Relaxed structures from a DFT study of an O vacancy near the interface of Al2O3 on Al0.25Ga0.75N(0001)

They can include metastable forms and reference structures, such as a clean host or a free molecule. Learned potentials proposed many of the starting structures, and made any amorphous part.

A periodic cell (Al71Ga56H4N75O78, charge +1, net moment 1 μB), relaxed in r2SCAN:
284
Lattice="11.4785 0 0 -0.4415 11.47 0 -0.3357 -0.4538 23.5157" pbc="T T T"
N 3.486 0.886 0.019
N 5.572 3.174 0.04
N 2.519 4.002 0.125
N 10.941 4.793 0.116
N 7.834 5.49 0.067
N 0.799 10.083 0.058
N 0.352 1.676 0.198
N 8.715 2.394 0.151
N 4.703 6.29 0.203
N 6.912 8.588 0.19
N 6.53 0.157 0.32
N 1.727 7.077 0.278
N 10.032 7.842 0.331
N 3.94 9.327 0.261
N 9.111 10.918 0.335
Al 5.17 1.453 0.729
Ga 2.176 2.177 0.724
Ga 10.469 2.999 0.746
Ga 7.342 3.712 0.685
Ga 4.315 4.458 0.763
Ga 1.21 5.251 0.809
Ga 9.562 5.995 0.807
Ga 6.532 6.756 0.78
Al 3.475 7.569 0.846
Ga 2.557 10.622 0.762
Ga 10.955 11.331 0.808
Al 8.278 0.714 0.882
Ga 0.349 8.347 0.85
Ga 8.659 9.089 0.902
Al 5.659 9.83 0.865
N 5.165 1.37 2.676
N 2.147 2.148 2.702
N 10.511 2.949 2.703
N 7.391 3.7 2.686
N 4.307 4.466 2.724
N 6.513 6.775 2.74
N 3.387 7.543 2.733
N 2.545 10.651 2.726
N 8.233 0.661 2.763
N 1.232 5.286 2.761
N 9.608 5.994 2.761
N 0.388 8.289 2.795
N 8.717 9.072 2.821
N 5.653 9.872 2.752
N 10.944 11.351 2.754
Al 6.497 0.162 3.341
Al 3.438 0.911 3.341
Ga 8.732 2.451 3.35
Ga 5.63 3.167 3.314
Ga 2.538 3.953 3.339
Ga 7.83 5.473 3.34
Ga 4.736 6.259 3.337
Ga 3.861 9.345 3.347
Ga 0.36 1.677 3.353
Ga 10.945 4.723 3.374
Al 1.673 7.025 3.375
Ga 10.064 7.787 3.374
Ga 6.944 8.557 3.397
Ga 0.804 10.095 3.4
Ga 9.159 10.872 3.391
N 6.52 0.139 5.247
N 3.405 0.861 5.266
N 0.311 1.688 5.317
N 8.787 2.434 5.313
N 5.64 3.168 5.279
N 2.534 3.939 5.296
N 10.928 4.67 5.339
N 7.818 5.494 5.295
N 4.774 6.272 5.297
N 1.659 7.005 5.278
N 10.033 7.805 5.331
N 3.84 9.356 5.305
N 6.984 8.517 5.357
N 0.828 10.095 5.351
N 9.17 10.803 5.351
Al 6.52 6.743 5.847
Ga 8.281 0.642 5.927
Ga 5.177 1.384 5.913
Ga 2.096 2.155 5.946
Al 10.504 2.923 5.947
Ga 7.413 3.683 5.896
Ga 4.311 4.458 5.873
Ga 1.22 5.221 5.946
Ga 9.61 5.99 5.9
Ga 3.422 7.553 5.908
Ga 0.344 8.297 5.934
Al 8.732 9.047 5.912
Ga 5.633 9.829 5.908
Al 2.553 10.597 5.938
Ga 11.389 -0.115 5.959
N 6.512 6.676 7.726
N 4.262 4.423 7.821
N 8.746 9.046 7.825
N 2.583 10.558 7.848
N -0.058 -0.092 7.923
N 8.282 0.654 7.893
N 5.177 1.374 7.875
N 2.06 2.181 7.932
N 10.5 2.868 7.867
N 7.44 3.625 7.855
N 1.253 5.188 7.933
N 9.626 5.973 7.851
N 3.434 7.591 7.872
N 0.346 8.28 7.889
N 5.608 9.808 7.878
Ga 5.63 3.173 8.431
Ga 7.858 5.435 8.398
Ga 4.724 6.227 8.355
Ga 6.954 8.485 8.351
Ga 6.517 0.116 8.542
Ga 3.401 0.879 8.523
Al 0.332 1.649 8.544
Al 8.754 2.392 8.461
Al 2.567 3.922 8.482
Ga 10.911 4.684 8.507
Ga 1.677 7.019 8.501
Ga 10.059 7.754 8.496
Al 3.882 9.34 8.504
Ga 0.812 10.059 8.541
Ga 9.192 10.841 8.484
N 4.771 6.247 10.293
N 8.777 2.426 10.35
N 5.609 3.215 10.376
N 2.661 3.957 10.397
N 7.812 5.488 10.361
N 3.917 9.388 10.416
N 9.208 10.852 10.428
N 6.489 0.1 10.523
N 3.378 0.859 10.498
N 0.303 1.661 10.496
N 10.865 4.691 10.5
N 1.707 7.009 10.481
N 10.063 7.742 10.452
N 0.858 10.018 10.508
Ga 6.537 6.893 10.623
Ga 7.403 3.67 10.902
Ga 1.242 5.184 10.902
Ga 3.509 7.575 10.944
Al 10.456 2.909 11.045
Al 4.402 4.527 10.974
Ga 8.296 0.651 11.093
Ga 5.135 1.458 11.051
Ga 2.088 2.204 11.076
Ga 9.502 6.013 11.144
Ga 8.83 9.114 11.054
Al 2.558 10.575 11.139
Ga -0.048 -0.198 11.201
Ga 0.359 8.239 11.161
Al 5.596 9.862 11.251
N 6.972 8.461 11.608
H 8.364 0.63 12.627
O 7.346 3.361 12.742
O 4.8 4.795 12.73
O 1.218 5.011 12.736
O 3.99 7.512 12.743
O 4.726 2.035 12.867
O 10.398 2.989 12.865
O 9.252 9.065 12.86
O 5.129 10.064 12.915
O 2.496 10.806 12.917
O 1.858 2.444 12.993
O 8.718 6.306 12.96
O 0.293 7.888 13.045
O -0.261 10.795 13.005
Al 7.994 7.938 13.214
Al 5.708 3.394 13.627
Al 0.49 3.604 13.654
Al 8.77 2.897 13.764
Al 4.021 6.046 13.777
Al 0.843 6.389 13.806
Al 5.032 8.513 13.878
Al 3.303 2.231 13.995
Al 10.629 9.166 14.047
Al 3.97 10.948 13.994
Al 1.095 11.194 14.163
O 11.029 5.374 14.487
O 8.702 1.338 14.647
O 2.452 6.238 14.635
O 6.927 8.591 14.556
Al 9.243 5.86 14.722
O 4.133 3.615 14.831
O 5.139 6.897 14.824
O 5.553 0.487 14.904
O 3.148 0.69 14.948
O 9.003 4.062 15.013
O 9.763 7.66 15.032
O 4.05 9.451 15.022
O 0.469 0.85 15.091
O 6.685 2.961 15.097
O 0.733 9.681 15.125
O 9.484 10.251 15.132
Al 10.191 0.495 15.261
O 0.82 3.412 15.384
Al 7.069 1.151 15.478
O 7.482 5.891 15.517
Al 7.996 9.592 15.76
Al 6.525 7.289 15.974
Al 7.498 4.196 16.183
Al -0.218 4.784 16.271
Al 4.588 0.832 16.443
Al 2.318 6.389 16.414
O 7.233 11.02 16.396
Al 0.547 1.993 16.572
Al 4.335 3.924 16.586
O 0.671 6.204 16.729
Al 3.961 9.102 16.728
O 10.312 1.331 16.784
O 9.695 5.739 16.832
O 2.469 8.123 16.793
Al 0.959 9.159 16.786
Al 9.672 7.526 16.89
O 7.96 8.206 16.858
O 6.21 1.415 17.104
O 3.813 2.319 17.125
O 5.913 4.472 17.225
O 5.301 7.974 17.189
O 3.238 5.163 17.275
O 10.79 8.851 17.326
O 3.969 10.762 17.381
O -0.222 3.471 17.539
O 8.476 3.73 17.656
Al 7.19 0.296 17.953
O 1.518 1.373 18.004
Al 9.602 2.422 17.961
O 1.567 9.863 18.358
Al 9.058 5.288 18.552
O 8.504 1.133 18.658
Al 3.243 2.273 18.814
O 9.707 7.186 18.866
Al 5.08 7.599 18.926
Al 10.259 9.238 19.002
Al 1.514 -0.043 19.116
Al 5.875 4.566 19.052
O 5.914 10.743 19.125
O 2.091 3.639 19.196
Al 2.907 5.262 19.243
O 3.753 8.774 19.188
O 8.665 10.051 19.201
O -0.637 10.956 19.205
Al 0.264 3.422 19.328
O 4.633 5.946 19.293
O 1.658 6.594 19.309
Al 4.101 10.633 19.274
O 3.387 0.574 19.505
O 10.562 2.105 19.482
O 4.769 3.214 19.525
O 10.621 4.892 19.485
Al 1.945 8.4 19.495
Al 9.854 0.432 19.579
O 7.512 5.147 19.57
Al -0.204 6.616 19.7
Al 7.107 9.626 19.744
O 6.501 8.028 19.793
O 0.125 8.464 19.956
O 1.577 -0.329 21.033
O 6.7 2.01 21.212
O 0.537 3.568 21.209
O 3.017 5.077 21.171
O 3.979 10.544 21.199
O 9.287 0.541 21.298
O 2.064 8.6 21.318
O 3.39 2.236 21.443
Al 5.211 2.865 21.416
O 5.774 4.692 21.415
O 8.921 3.778 21.469
Al 7.575 5.052 21.511
O 10.81 6.309 21.463
O 7.227 9.681 21.511
Al 3.167 0.404 21.559
O 8.006 6.847 21.607
O 4.814 7.575 21.585
O 10.007 9.204 21.612
Al 0.476 9.522 21.62
Al 10.577 4.482 21.719
Al 8.318 2.048 21.771
Al 2.223 3.585 21.759
Al 6.616 7.996 21.76
Al 4.452 5.828 21.851
Al 3.666 8.934 21.919
Al 9.613 7.47 22.021
Al 8.742 10.406 22.032
H 0.013 1.195 22.692
H 6.225 -0.316 22.81
H 1.354 6.639 22.772

A periodic cell (Al71Ga56H4N75O78, charge +2), relaxed in HSE06:
284
Lattice="11.4785 0 0 -0.4415 11.47 0 -0.3357 -0.4538 23.5157" pbc="T T T"
N 3.484 0.885 0.02
N 5.569 3.179 0.051
N 2.521 4.003 0.129
N 10.941 4.795 0.132
N 7.831 5.494 0.077
N 0.798 10.087 0.07
N 0.35 1.68 0.211
N 8.715 2.396 0.166
N 4.702 6.292 0.214
N 6.909 8.59 0.196
N 6.527 0.158 0.331
N 1.725 7.081 0.294
N 10.029 7.843 0.341
N 3.935 9.325 0.263
N 9.109 10.92 0.343
Al 5.167 1.456 0.733
Ga 2.176 2.179 0.727
Ga 7.34 3.717 0.697
Ga 10.469 3.001 0.76
Ga 4.313 4.463 0.776
Ga 1.213 5.254 0.816
Ga 9.558 5.999 0.82
Ga 6.529 6.762 0.791
Ga 2.558 10.624 0.768
Ga 10.952 11.336 0.818
Al 8.274 0.715 0.893
Al 3.476 7.57 0.862
Ga 0.346 8.351 0.862
Ga 8.654 9.092 0.912
Al 5.655 9.832 0.872
N 5.162 1.384 2.681
N 2.145 2.162 2.705
N 10.507 2.962 2.714
N 7.389 3.72 2.701
N 4.306 4.485 2.739
N 2.543 10.66 2.731
N 8.232 0.673 2.774
N 1.229 5.296 2.769
N 9.599 6.007 2.779
N 6.512 6.792 2.753
N 3.39 7.553 2.752
N 0.381 8.3 2.806
N 8.711 9.082 2.832
N 5.651 9.88 2.762
N 10.939 11.361 2.763
Al 6.492 0.172 3.343
Al 3.433 0.923 3.338
Ga 5.628 3.182 3.317
Ga 2.537 3.967 3.342
Ga 0.357 1.689 3.354
Ga 8.727 2.466 3.353
Ga 10.94 4.738 3.38
Ga 7.819 5.495 3.366
Ga 4.744 6.276 3.362
Al 1.67 7.036 3.379
Ga 10.057 7.8 3.388
Ga 6.942 8.569 3.417
Ga 3.859 9.36 3.354
Ga 0.801 10.107 3.401
Ga 9.154 10.88 3.399
N 6.514 0.158 5.253
N 3.398 0.883 5.261
N 0.306 1.708 5.317
N 8.778 2.458 5.319
N 5.637 3.193 5.282
N 2.533 3.962 5.3
N 10.922 4.693 5.346
N 7.802 5.531 5.335
N 4.789 6.301 5.336
N 1.656 7.023 5.283
N 3.838 9.377 5.315
N 10.026 7.827 5.35
N 6.98 8.545 5.384
N 0.82 10.113 5.353
N 9.165 10.82 5.362
Ga 8.279 0.664 5.92
Ga 5.168 1.409 5.896
Ga 2.09 2.177 5.936
Al 10.499 2.944 5.941
Ga 7.407 3.708 5.899
Ga 4.309 4.48 5.872
Ga 1.217 5.239 5.945
Ga 9.606 6.011 5.91
Al 6.524 6.792 5.922
Ga 3.416 7.575 5.906
Ga 0.341 8.316 5.933
Al 8.726 9.071 5.94
Ga 5.628 9.854 5.922
Al 2.545 10.62 5.924
Ga 11.385 -0.094 5.955
N 4.261 4.46 7.822
N 2.565 10.59 7.833
N -0.061 -0.067 7.921
N 8.278 0.683 7.888
N 5.158 1.416 7.857
N 2.055 2.209 7.921
N 10.497 2.892 7.861
N 7.432 3.665 7.862
N 1.25 5.212 7.936
N 9.625 5.992 7.864
N 6.529 6.787 7.854
N 3.422 7.614 7.873
N 0.342 8.299 7.892
N 8.738 9.077 7.865
N 5.592 9.852 7.899
Al 8.752 2.423 8.447
Ga 5.621 3.205 8.421
Ga 7.865 5.464 8.409
Ga 4.71 6.259 8.351
Ga 6.957 8.613 8.446
Ga 6.501 0.178 8.512
Ga 3.389 0.907 8.502
Al 0.33 1.676 8.527
Al 2.562 3.946 8.473
Ga 10.914 4.698 8.502
Ga 1.671 7.037 8.502
Ga 10.062 7.77 8.496
Al 3.851 9.369 8.472
Ga 0.805 10.08 8.525
Ga 9.196 10.881 8.489
N 8.78 2.443 10.334
N 4.733 6.236 10.296
N 5.603 3.238 10.365
N 2.648 3.963 10.392
N 7.82 5.479 10.395
N 3.857 9.407 10.379
N 9.212 10.867 10.44
N 6.465 0.174 10.487
N 3.363 0.878 10.478
N 0.303 1.675 10.481
N 10.87 4.694 10.494
N 1.708 7.017 10.494
N 10.065 7.732 10.456
N 6.925 8.622 10.545
N 0.842 10.027 10.498
Ga 6.491 6.777 10.637
Ga 7.399 3.655 10.904
Ga 1.239 5.189 10.902
Ga 3.504 7.596 10.939
Ga 5.115 1.488 11.024
Al 10.457 2.916 11.033
Al 4.38 4.515 10.968
Ga 8.797 9.098 10.991
Ga 8.288 0.67 11.06
Ga 2.079 2.215 11.062
Ga 0.352 8.24 11.14
Al 5.56 9.908 11.056
Al 2.539 10.595 11.104
Ga -0.051 -0.173 11.152
Ga 9.526 5.998 11.151
H 8.348 0.706 12.6
O 7.348 3.337 12.742
O 4.81 4.768 12.72
O 1.196 5.004 12.733
O 4.124 7.482 12.703
O 9.222 9.034 12.803
O 5.287 9.95 12.805
O 4.733 2.018 12.851
O 10.404 2.961 12.856
O 2.576 10.784 12.892
O 1.868 2.428 12.985
O 8.805 6.182 12.992
O -0.191 10.818 12.975
O 0.271 7.89 13.062
Al 5.715 3.363 13.62
Al 8.77 2.811 13.733
Al 0.494 3.584 13.658
Al 8.503 7.763 13.686
Al 4.063 6.032 13.756
Al 0.837 6.369 13.821
Al 5.16 8.455 13.847
Al 10.747 9.32 13.921
Al 4.084 10.873 13.898
Al 3.32 2.218 13.98
Al 1.621 -0.24 14.172
O 11.05 5.293 14.498
O 7.037 8.493 14.511
O 8.71 1.258 14.628
O 2.488 6.246 14.582
O 4.151 3.589 14.824
Al 9.28 5.643 14.839
O 5.19 6.854 14.818
O 5.579 0.434 14.856
O 3.167 0.68 14.93
O 8.996 3.909 15.046
O 9.67 7.552 15.011
O 4.175 9.414 14.96
O 0.48 0.826 15.085
O 6.678 2.899 15.086
O 0.765 9.697 15.096
O 9.513 10.2 15.087
Al 10.208 0.463 15.265
O 0.871 3.378 15.386
Al 7.08 1.097 15.454
O 7.508 5.806 15.551
Al 8.022 9.566 15.775
Al 6.546 7.219 15.989
Al 7.472 4.098 16.209
Al -0.116 4.748 16.287
Al 4.587 0.794 16.402
Al 2.372 6.393 16.367
O 7.258 10.98 16.388
Al 0.571 1.964 16.573
Al 4.334 3.887 16.585
O 0.711 6.239 16.624
O 2.507 8.132 16.721
Al 4.009 9.082 16.671
O 10.333 1.312 16.772
O 9.751 5.669 16.784
O 7.973 8.162 16.848
Al 0.974 9.126 16.754
Al 9.671 7.456 16.923
O 6.217 1.357 17.065
O 3.831 2.28 17.121
O 5.912 4.418 17.235
O 3.239 5.144 17.245
O 5.319 7.941 17.18
O 10.787 8.806 17.279
O 3.976 10.725 17.346
O -0.18 3.445 17.54
O 8.49 3.698 17.668
Al 7.197 0.264 17.943
O 1.534 1.348 17.998
Al 9.624 2.393 17.954
O 1.546 9.822 18.338
O 8.519 1.097 18.634
Al 9.068 5.234 18.56
Al 3.261 2.249 18.814
O 9.705 7.101 18.807
Al 5.072 7.586 18.928
Al 10.293 9.261 18.959
Al 1.533 -0.067 19.105
Al 5.872 4.547 19.07
O 5.92 10.711 19.107
O 2.104 3.617 19.195
Al 2.908 5.245 19.245
O 3.739 8.75 19.183
O 8.682 10.014 19.191
O -0.629 10.958 19.178
Al 0.278 3.398 19.34
O 4.629 5.928 19.271
O 1.645 6.574 19.284
Al 4.103 10.599 19.261
O 3.393 0.542 19.487
O 10.566 2.089 19.476
O 4.773 3.194 19.53
O 10.636 4.862 19.474
Al 1.929 8.379 19.496
Al 9.858 0.42 19.585
O 7.517 5.119 19.571
Al -0.218 6.589 19.7
Al 7.12 9.604 19.746
O 6.489 8.019 19.796
O 0.096 8.434 19.933
O 1.58 -0.35 21.018
O 6.704 2.013 21.226
O 0.541 3.561 21.214
O 3.022 5.067 21.167
O 3.969 10.521 21.189
O 9.281 0.531 21.296
O 2.042 8.582 21.313
O 3.389 2.216 21.436
Al 5.211 2.857 21.43
O 5.772 4.689 21.411
O 8.925 3.771 21.482
Al 7.575 5.045 21.522
O 10.785 6.293 21.453
O 7.241 9.666 21.507
Al 3.168 0.384 21.559
O 8.001 6.843 21.609
O 4.806 7.564 21.586
O 10.02 9.2 21.63
Al 0.469 9.519 21.636
Al 10.578 4.469 21.74
Al 8.316 2.044 21.788
Al 2.23 3.574 21.763
Al 6.61 7.989 21.768
Al 4.45 5.819 21.865
Al 3.65 8.917 21.918
Al 9.607 7.465 22.033
Al 8.746 10.398 22.042
H 0.006 1.201 22.708
H 6.225 -0.317 22.823
H 1.363 6.649 22.791

A periodic cell (Al71Ga56H4N75O78, charge +1, net moment 1 μB), relaxed in HSE06:
284
Lattice="11.4785 0 0 -0.4415 11.47 0 -0.3357 -0.4538 23.5157" pbc="T T T"
N 3.482 0.885 0.018
N 5.566 3.18 0.046
N 2.519 4.002 0.126
N 10.941 4.796 0.128
N 7.831 5.495 0.072
N 0.795 10.09 0.068
N 0.348 1.682 0.21
N 8.714 2.397 0.161
N 4.7 6.292 0.21
N 6.908 8.592 0.191
N 6.526 0.162 0.326
N 1.724 7.082 0.29
N 10.029 7.844 0.332
N 3.934 9.328 0.258
N 9.106 10.921 0.336
Al 5.165 1.458 0.734
Ga 2.174 2.18 0.73
Ga 7.338 3.719 0.695
Ga 10.466 3.004 0.761
Ga 4.31 4.465 0.774
Ga 1.212 5.255 0.816
Ga 9.558 6.001 0.817
Ga 6.528 6.763 0.788
Ga 2.556 10.625 0.768
Ga 10.948 11.339 0.816
Al 8.273 0.717 0.891
Al 3.475 7.573 0.858
Ga 0.344 8.352 0.861
Ga 8.654 9.093 0.906
Al 5.653 9.835 0.869
N 5.161 1.392 2.679
N 2.144 2.168 2.706
N 10.504 2.968 2.714
N 7.387 3.725 2.695
N 4.305 4.489 2.733
N 6.511 6.797 2.743
N 3.388 7.559 2.744
N 2.542 10.666 2.729
N 8.231 0.679 2.77
N 1.229 5.301 2.768
N 9.599 6.013 2.772
N 0.381 8.305 2.802
N 8.712 9.088 2.823
N 5.649 9.887 2.755
N 10.938 11.368 2.759
Al 6.491 0.179 3.345
Al 3.433 0.929 3.341
Ga 5.628 3.191 3.324
Ga 2.54 3.974 3.349
Ga 0.355 1.696 3.357
Ga 8.724 2.473 3.357
Ga 10.938 4.746 3.384
Ga 7.819 5.501 3.363
Ga 4.743 6.282 3.359
Al 1.672 7.043 3.381
Ga 10.056 7.805 3.39
Ga 6.941 8.576 3.412
Ga 3.859 9.364 3.356
Ga 0.799 10.114 3.402
Ga 9.152 10.885 3.4
N 6.513 0.17 5.25
N 3.398 0.893 5.26
N 0.306 1.719 5.316
N 8.775 2.472 5.319
N 5.637 3.209 5.286
N 2.538 3.974 5.303
N 10.92 4.704 5.346
N 7.802 5.541 5.321
N 4.789 6.311 5.321
N 1.66 7.033 5.283
N 10.025 7.835 5.346
N 3.837 9.383 5.312
N 0.819 10.123 5.349
N 6.981 8.558 5.366
N 9.164 10.832 5.357
Ga 8.277 0.677 5.925
Ga 5.17 1.423 5.902
Ga 2.091 2.189 5.942
Al 10.497 2.954 5.945
Ga 7.407 3.729 5.917
Ga 4.314 4.502 5.893
Ga 1.216 5.25 5.949
Ga 9.596 6.021 5.923
Al 6.524 6.804 5.916
Ga 3.424 7.578 5.921
Ga 0.341 8.323 5.935
Al 8.722 9.08 5.944
Ga 5.63 9.861 5.926
Al 2.546 10.628 5.925
Ga 11.383 -0.084 5.958
N 4.27 4.492 7.839
N 6.532 6.806 7.811
N 2.565 10.603 7.83
N -0.061 -0.054 7.919
N 8.278 0.702 7.889
N 5.159 1.435 7.858
N 2.057 2.225 7.923
N 10.495 2.903 7.859
N 7.433 3.696 7.874
N 1.248 5.223 7.931
N 9.612 6.005 7.871
N 3.434 7.618 7.881
N 0.345 8.31 7.889
N 8.736 9.09 7.854
N 5.591 9.864 7.887
Ga 5.625 3.227 8.433
Ga 4.763 6.293 8.419
Ga 6.5 0.185 8.51
Ga 3.392 0.919 8.504
Al 0.329 1.688 8.531
Al 8.746 2.446 8.454
Al 2.57 3.966 8.475
Ga 10.906 4.713 8.499
Ga 7.832 5.516 8.466
Ga 1.678 7.048 8.501
Ga 10.056 7.785 8.497
Ga 6.95 8.6 8.478
Al 3.855 9.378 8.471
Ga 0.805 10.091 8.525
Ga 9.191 10.887 8.491
N 8.778 2.464 10.34
N 4.78 6.275 10.345
N 5.604 3.259 10.375
N 2.653 3.978 10.39
N 7.805 5.521 10.421
N 3.854 9.418 10.374
N 9.216 10.886 10.441
N 6.46 0.199 10.482
N 3.364 0.89 10.479
N 0.306 1.685 10.485
N 10.877 4.698 10.481
N 1.701 7.026 10.484
N 10.063 7.749 10.452
N 6.93 8.684 10.466
N 0.843 10.039 10.495
Ga 7.404 3.699 10.911
Ga 1.238 5.198 10.889
Ga 3.504 7.598 10.94
Ga 5.118 1.509 11.021
Al 10.459 2.928 11.032
Al 4.387 4.553 10.969
Ga 8.769 9.111 10.981
Al 5.574 9.917 11.025
Ga 8.285 0.687 11.054
Ga 2.084 2.229 11.057
Ga 9.529 6 11.141
Ga 6.512 6.842 11.064
Ga 0.345 8.25 11.13
Al 2.543 10.601 11.098
Ga -0.054 -0.17 11.155
H 8.341 0.718 12.595
O 7.34 3.35 12.748
O 4.76 4.757 12.739
O 1.177 4.997 12.723
O 3.956 7.49 12.748
O 9.158 8.999 12.801
O 5.285 9.923 12.776
O 4.736 2.012 12.854
O 10.408 2.971 12.861
O 2.569 10.785 12.891
O 1.873 2.428 12.988
O 8.918 6.115 13.005
O -0.218 10.782 12.975
O 0.252 7.885 13.05
Al 5.703 3.368 13.621
Al 8.383 7.692 13.611
Al 8.767 2.823 13.732
Al 0.507 3.571 13.659
Al 4.006 6.025 13.766
Al 0.831 6.37 13.791
Al 5.165 8.401 13.791
Al 10.678 9.273 13.917
Al 4.097 10.832 13.875
Al 3.323 2.19 13.979
Al 1.158 11.192 14.169
O 8.704 1.264 14.624
O -0.394 5.329 14.554
O 2.437 6.203 14.626
O 6.998 8.489 14.552
O 5.57 0.415 14.837
O 4.146 3.556 14.838
Al 9.302 5.654 14.824
O 5.159 6.825 14.812
O 3.153 0.665 14.945
O 4.184 9.379 14.93
O 9.606 7.572 14.986
O 0.468 0.809 15.075
O 6.68 2.897 15.085
O 9.013 3.915 15.051
O 0.745 9.671 15.099
O 9.494 10.195 15.081
Al 10.193 0.451 15.255
Al 7.069 1.087 15.439
O 0.856 3.362 15.392
O 7.501 5.808 15.527
Al 8.007 9.539 15.756
Al 6.524 7.214 15.971
Al 7.482 4.104 16.195
Al -0.123 4.737 16.308
Al 4.564 0.77 16.381
Al 2.345 6.362 16.405
O 7.256 10.969 16.373
Al 0.559 1.944 16.564
Al 4.34 3.866 16.589
Al 3.999 9.056 16.631
O 2.492 8.112 16.72
O 10.324 1.289 16.772
O 9.731 5.676 16.787
O 0.712 6.178 16.783
Al 0.964 9.116 16.755
Al 9.636 7.46 16.912
O 7.95 8.159 16.87
O 6.198 1.335 17.049
O 3.828 2.262 17.128
O 5.918 4.41 17.234
O 5.298 7.922 17.176
O 3.252 5.124 17.265
O 10.776 8.792 17.276
O 3.963 10.695 17.328
O -0.201 3.419 17.543
O 8.487 3.692 17.666
Al 7.19 0.249 17.921
Al 9.616 2.381 17.947
O 1.52 1.334 17.996
O 1.541 9.81 18.34
O 8.506 1.085 18.626
Al 9.065 5.232 18.555
Al 3.257 2.238 18.815
O 9.699 7.103 18.817
Al 5.064 7.579 18.922
Al 10.281 9.236 18.959
Al 1.522 -0.079 19.101
Al 5.874 4.543 19.064
O 5.911 10.7 19.093
O 2.097 3.601 19.201
Al 2.912 5.228 19.247
O 3.733 8.738 19.201
O 8.676 10.007 19.194
Al 4.093 10.584 19.242
O -0.638 10.939 19.179
Al 0.268 3.381 19.337
O 4.633 5.921 19.282
O 1.662 6.565 19.322
O 3.389 0.529 19.48
O 10.552 2.074 19.477
O 4.77 3.192 19.531
O 10.633 4.853 19.471
Al 1.928 8.369 19.504
Al 9.846 0.404 19.575
O 7.517 5.113 19.572
Al -0.211 6.577 19.684
Al 7.111 9.597 19.737
O 6.48 8.013 19.794
O 0.096 8.423 19.931
O 1.574 -0.35 21.016
O 6.701 2.011 21.224
O 0.535 3.548 21.214
O 3.028 5.048 21.17
O 3.969 10.519 21.185
O 9.273 0.525 21.29
O 2.036 8.586 21.321
O 3.387 2.207 21.432
Al 5.209 2.856 21.429
O 5.773 4.684 21.415
O 10.785 6.287 21.445
O 8.924 3.768 21.48
Al 7.575 5.042 21.52
O 7.234 9.663 21.5
Al 3.167 0.377 21.555
O 8 6.842 21.604
O 4.803 7.56 21.59
O 10.016 9.197 21.624
Al 0.464 9.519 21.634
Al 10.577 4.466 21.735
Al 8.315 2.04 21.784
Al 2.226 3.563 21.759
Al 6.607 7.987 21.764
Al 4.45 5.814 21.861
Al 3.649 8.917 21.913
Al 9.609 7.46 22.023
Al 8.739 10.393 22.035
H 0.005 1.206 22.707
H 6.222 -0.311 22.818
H 1.359 6.649 22.787
